Relaxed structures: Immm Ti3B4(001) on Fm-3m Na2Te(110)

12 cells of Ti3B4(001) on 3 of Na2Te(110), with [100] along [1-1-2]; the film is strained by −2.8% and −3.9% in the plane and +1.5% along its normal. The learned potential PET-MAD placed the film on the substrate, for up to three pairs of terminations. DFT then relaxed up to 6 Å on each side of the interface, with the rest of the substrate held and the rest of the film rigid, and the same atoms of each slab alone.

The interface (96 B, 48 Na, 24 Te and 72 Ti atoms), relaxed in r2SCAN+rVV10:
240
Lattice="5.1078 7.2235 0 -10.2155 7.2235 0 0 0 46.08" pbc="T T F"
Na 0.009 1.986 6.833
Te -2.543 3.611 6.771
Na -5.099 5.235 6.838
Na 0.009 5.235 6.838
Na -5.098 9.209 6.833
Na 0.009 9.209 6.833
Te -7.651 10.834 6.771
Te -2.543 10.834 6.771
Na -5.099 12.459 6.838
Te -0.001 0.002 9.211
Te -5.109 7.226 9.211
Te -0.001 7.226 9.211
Na -2.553 1.822 9.278
Na -2.555 5.4 9.275
Na 2.553 5.401 9.275
Na -7.66 9.046 9.278
Na -2.553 9.046 9.278
Na -2.555 12.624 9.275
Na 0 1.806 11.819
Te -2.554 3.612 11.819
Te 2.554 3.612 11.819
Na -5.108 5.418 11.819
Na 0 5.418 11.819
Na -5.108 9.029 11.819
Na 0 9.029 11.819
Te -2.554 10.835 11.819
Na -5.108 12.641 11.819
Te 0 0 14.373
Na -2.554 1.806 14.373
Na -7.662 5.418 14.373
Na -2.554 5.418 14.373
Na 2.554 5.418 14.373
Te -5.108 7.223 14.373
Te 0 7.223 14.373
Na -7.662 9.029 14.373
Na -2.554 9.029 14.373
Na 0 1.806 16.927
Te -2.554 3.612 16.927
Te 2.554 3.612 16.927
Na -5.108 5.418 16.927
Na 0 5.418 16.927
Na -5.108 9.029 16.927
Na 0 9.029 16.927
Te -2.554 10.835 16.927
Na -5.108 12.641 16.927
Te 0 0 19.481
Na -2.554 1.806 19.481
Na -7.662 5.418 19.481
Na -2.554 5.418 19.481
Na 2.554 5.418 19.481
Te -5.108 7.223 19.481
Te 0 7.223 19.481
Na -7.662 9.029 19.481
Na -2.554 9.029 19.481
Te -2.559 10.836 21.925
Na 0.092 1.809 21.982
Te -2.55 3.557 21.982
Te 2.54 3.667 21.981
Na -5.063 5.4 21.978
Na -0.1 5.406 21.975
Na -5.164 9.044 21.979
Na -0.045 9.02 22.196
Na -5.073 12.648 22.192
Na 2.02 5.528 24.548
Na -2.035 1.715 24.554
Na -2.588 5.183 24.62
Na -7.654 9.28 24.623
Na -3.181 9.494 24.61
Na -1.96 12.195 24.607
Te -5.123 7.231 24.969
Te -0.608 7.651 25.009
Te -4.537 14.04 25.002
Ti 0.404 1.506 27.281
Ti -4.72 5.159 27.29
Ti -0.439 5.735 27.281
Ti 3.852 6.326 27.283
Ti -7.25 6.941 27.278
Ti -3.001 7.523 27.278
Ti 1.22 8.139 27.284
Ti -5.531 9.306 27.29
Ti -1.278 9.893 27.279
Ti -3.865 11.795 27.279
Ti -2.136 3.313 27.353
Ti 2.1 3.928 27.352
B -0.018 3.621 28.105
B -6.834 4.832 28.056
B -2.578 5.426 28.062
B 1.686 6.03 28.079
B 3.386 8.435 28.079
B -7.673 9.039 28.061
B -3.417 9.633 28.056
B 0.827 10.245 28.076
B -5.971 11.443 28.076
B -9.369 6.633 28.154
B -5.126 7.232 28.156
B -0.882 7.832 28.154
B -2.572 10.844 28.94
B -0.865 2.41 28.981
B -3.436 4.229 28.963
B 0.829 4.831 28.982
B -5.986 6.025 28.977
B -1.728 6.623 28.976
B 2.536 7.232 28.961
B -8.523 7.841 28.975
B -4.265 8.439 28.977
B -0.02 9.041 28.981
B -6.815 10.235 28.963
B -5.123 12.647 28.981
Ti -4.694 10.542 29.85
Ti -0.45 11.146 29.85
Ti 1.262 2.719 29.858
Ti -1.298 4.523 29.858
Ti 2.965 5.125 29.855
Ti -3.855 6.334 29.861
Ti 0.405 6.934 29.855
Ti 4.667 7.53 29.854
Ti -6.397 8.131 29.861
Ti -2.146 8.736 29.858
Ti 2.107 9.339 29.855
Ti -2.998 12.952 29.858
B -2.572 10.844 30.748
B -0.869 2.415 30.756
B -3.426 4.223 30.752
B 0.833 4.826 30.757
B -5.978 6.025 30.758
B -1.723 6.627 30.759
B 2.536 7.232 30.752
B -8.528 7.838 30.759
B -4.273 8.44 30.758
B -0.019 9.041 30.758
B -6.825 10.242 30.752
B -5.125 12.647 30.758
B -0.018 3.621 31.672
B -2.574 5.426 31.677
B 1.684 6.031 31.674
B -5.126 7.232 31.672
B -0.87 7.834 31.673
B 3.388 8.434 31.674
B -7.677 9.039 31.677
B -3.42 9.642 31.674
B 0.833 10.243 31.671
B -5.976 11.445 31.671
B -1.724 12.046 31.674
B -4.274 13.855 31.673
Ti 0.408 1.514 32.437
Ti -2.146 3.32 32.437
Ti 2.11 3.922 32.437
Ti -4.7 5.126 32.437
Ti -0.444 5.728 32.437
Ti 3.813 6.33 32.437
Ti -7.254 6.931 32.437
Ti -2.997 7.533 32.437
Ti 1.259 8.135 32.437
Ti -5.551 9.339 32.437
Ti -1.295 9.941 32.437
Ti -3.849 11.747 32.437
Ti -0.019 3.621 34.214
Ti -2.573 5.427 34.214
Ti 1.684 6.029 34.214
Ti -5.127 7.233 34.214
Ti -0.87 7.835 34.214
Ti 3.386 8.436 34.214
Ti -7.681 9.039 34.214
Ti -3.424 9.64 34.214
Ti 0.832 10.242 34.214
Ti -5.978 11.446 34.214
Ti -1.721 12.048 34.214
Ti -4.275 13.854 34.214
B 0.407 1.514 34.978
B -2.147 3.319 34.978
B 2.11 3.921 34.978
B -4.7 5.125 34.978
B -0.444 5.727 34.978
B 3.813 6.329 34.978
B -7.254 6.931 34.978
B -2.998 7.533 34.978
B 1.259 8.135 34.978
B -5.552 9.339 34.978
B -1.295 9.941 34.978
B -3.849 11.747 34.978
B 1.259 2.718 35.89
B -1.295 4.524 35.89
B 2.961 5.126 35.89
B -3.849 6.33 35.89
B 0.407 6.932 35.89
B 4.664 7.534 35.89
B -6.403 8.136 35.89
B -2.146 8.738 35.89
B 2.11 9.34 35.89
B -4.7 10.543 35.89
B -0.444 11.145 35.89
B -2.998 12.951 35.89
Ti -0.869 2.416 36.789
Ti -3.423 4.222 36.789
Ti 0.833 4.824 36.789
Ti -5.977 6.028 36.789
Ti -1.721 6.63 36.789
Ti 2.536 7.232 36.789
Ti -8.531 7.834 36.789
Ti -4.275 8.436 36.789
Ti -0.018 9.038 36.789
Ti -6.829 10.242 36.789
Ti -2.572 10.844 36.789
Ti -5.126 12.649 36.789
B 1.259 2.716 37.679
B -1.295 4.522 37.679
B 2.962 5.124 37.679
B -3.848 6.327 37.679
B 0.408 6.929 37.679
B 4.664 7.531 37.679
B -6.402 8.133 37.679
B -2.146 8.735 37.679
B 2.11 9.337 37.679
B -4.7 10.541 37.679
B -0.443 11.143 37.679
B -2.997 12.949 37.679
B 0.406 1.512 38.581
B -2.147 3.318 38.581
B 2.109 3.92 38.581
B -4.701 5.124 38.581
B -0.445 5.726 38.581
B 3.812 6.328 38.581
B -7.255 6.93 38.581
B -2.999 7.532 38.581
B 1.258 8.134 38.581
B -5.553 9.338 38.581
B -1.296 9.94 38.581
B -3.85 11.746 38.581
Ti -0.02 3.621 39.34
Ti -2.574 5.427 39.34
Ti 1.683 6.029 39.34
Ti -5.128 7.233 39.34
Ti -0.871 7.834 39.34
Ti 3.385 8.436 39.34
Ti -7.681 9.038 39.34
Ti -3.425 9.64 39.34
Ti 0.832 10.242 39.34
Ti -5.979 11.446 39.34
Ti -1.722 12.048 39.34
Ti -4.276 13.854 39.34

The strained slab of Immm Ti3B4(001) alone (96 B and 72 Ti atoms), relaxed in r2SCAN+rVV10:
168
Lattice="5.1078 7.2235 0 -10.2155 7.2235 0 0 0 25.6" pbc="T T F"
Ti 0.404 1.513 6.807
Ti -2.15 3.319 6.807
Ti 2.107 3.921 6.807
Ti -4.703 5.125 6.807
Ti -0.447 5.727 6.807
Ti 3.809 6.329 6.807
Ti -7.257 6.931 6.807
Ti -3.001 7.533 6.807
Ti 1.256 8.135 6.807
Ti -5.555 9.339 6.807
Ti -1.298 9.941 6.807
Ti -3.852 11.747 6.807
B -0.021 3.62 7.551
B -2.575 5.426 7.551
B 1.681 6.028 7.551
B -5.129 7.232 7.551
B -0.872 7.834 7.551
B 3.384 8.436 7.551
B -7.683 9.038 7.551
B -3.426 9.64 7.551
B 0.83 10.242 7.551
B -5.98 11.445 7.551
B -1.724 12.047 7.551
B -4.278 13.853 7.551
B -0.872 2.416 8.45
B -3.426 4.222 8.45
B 0.83 4.824 8.45
B -5.98 6.028 8.45
B -1.724 6.63 8.45
B 2.533 7.232 8.45
B -8.534 7.834 8.45
B -4.277 8.436 8.45
B -0.021 9.038 8.45
B -6.831 10.242 8.45
B -2.575 10.844 8.45
B -5.129 12.649 8.45
Ti 1.256 2.717 9.334
Ti -1.298 4.523 9.334
Ti 2.958 5.125 9.334
Ti -3.852 6.329 9.334
Ti 0.404 6.931 9.334
Ti 4.661 7.533 9.334
Ti -6.406 8.135 9.334
Ti -2.149 8.737 9.334
Ti 2.107 9.339 9.334
Ti -4.703 10.542 9.334
Ti -0.447 11.145 9.334
Ti -3.001 12.95 9.334
B -0.872 2.416 10.23
B -3.426 4.222 10.23
B 0.83 4.824 10.23
B -5.98 6.028 10.23
B -1.724 6.63 10.23
B 2.533 7.232 10.23
B -8.534 7.834 10.23
B -4.278 8.436 10.23
B -0.021 9.038 10.23
B -6.831 10.242 10.23
B -2.575 10.844 10.23
B -5.129 12.649 10.23
B -0.021 3.62 11.151
B -2.575 5.426 11.151
B 1.681 6.028 11.151
B -5.129 7.232 11.151
B -0.873 7.834 11.151
B 3.384 8.436 11.151
B -7.683 9.038 11.151
B -3.426 9.64 11.151
B 0.83 10.242 11.151
B -5.98 11.445 11.151
B -1.724 12.047 11.151
B -4.278 13.853 11.151
Ti 0.404 1.513 11.908
Ti -2.149 3.319 11.908
Ti 2.107 3.921 11.908
Ti -4.703 5.125 11.908
Ti -0.447 5.727 11.908
Ti 3.81 6.329 11.908
Ti -7.257 6.931 11.908
Ti -3.001 7.533 11.908
Ti 1.256 8.135 11.908
Ti -5.555 9.339 11.908
Ti -1.298 9.941 11.908
Ti -3.852 11.746 11.908
Ti -0.022 3.62 13.685
Ti -2.576 5.426 13.685
Ti 1.68 6.028 13.685
Ti -5.13 7.232 13.685
Ti -0.874 7.834 13.685
Ti 3.383 8.436 13.685
Ti -7.684 9.038 13.685
Ti -3.427 9.64 13.685
Ti 0.829 10.242 13.685
Ti -5.981 11.446 13.685
Ti -1.725 12.048 13.685
Ti -4.279 13.854 13.685
B 0.404 1.513 14.45
B -2.15 3.319 14.45
B 2.107 3.921 14.45
B -4.704 5.125 14.45
B -0.447 5.727 14.45
B 3.809 6.329 14.45
B -7.257 6.931 14.45
B -3.001 7.532 14.45
B 1.255 8.134 14.45
B -5.555 9.338 14.45
B -1.298 9.94 14.45
B -3.852 11.746 14.45
B 1.255 2.717 15.362
B -1.298 4.523 15.362
B 2.958 5.125 15.362
B -3.852 6.329 15.362
B 0.404 6.931 15.362
B 4.661 7.533 15.362
B -6.406 8.135 15.362
B -2.15 8.737 15.362
B 2.107 9.339 15.362
B -4.704 10.543 15.362
B -0.447 11.145 15.362
B -3.001 12.951 15.362
Ti -0.873 2.416 16.26
Ti -3.427 4.221 16.26
Ti 0.83 4.823 16.26
Ti -5.98 6.027 16.26
Ti -1.724 6.629 16.26
Ti 2.532 7.231 16.26
Ti -8.534 7.833 16.26
Ti -4.278 8.435 16.26
Ti -0.021 9.037 16.26
Ti -6.832 10.241 16.26
Ti -2.575 10.843 16.26
Ti -5.129 12.649 16.26
B 1.256 2.715 17.151
B -1.298 4.521 17.151
B 2.958 5.123 17.151
B -3.852 6.327 17.151
B 0.405 6.929 17.151
B 4.661 7.531 17.151
B -6.406 8.133 17.151
B -2.149 8.735 17.151
B 2.107 9.337 17.151
B -4.703 10.541 17.151
B -0.447 11.143 17.151
B -3.001 12.948 17.151
B 0.403 1.512 18.052
B -2.151 3.318 18.052
B 2.106 3.92 18.052
B -4.705 5.123 18.052
B -0.448 5.726 18.052
B 3.808 6.327 18.052
B -7.258 6.929 18.052
B -3.002 7.531 18.052
B 1.255 8.133 18.052
B -5.556 9.337 18.052
B -1.299 9.939 18.052
B -3.853 11.745 18.052
Ti -0.023 3.62 18.812
Ti -2.577 5.426 18.812
Ti 1.68 6.028 18.812
Ti -5.131 7.232 18.812
Ti -0.874 7.834 18.812
Ti 3.382 8.436 18.812
Ti -7.685 9.038 18.812
Ti -3.428 9.64 18.812
Ti 0.828 10.242 18.812
Ti -5.982 11.446 18.812
Ti -1.726 12.048 18.812
Ti -4.279 13.854 18.812
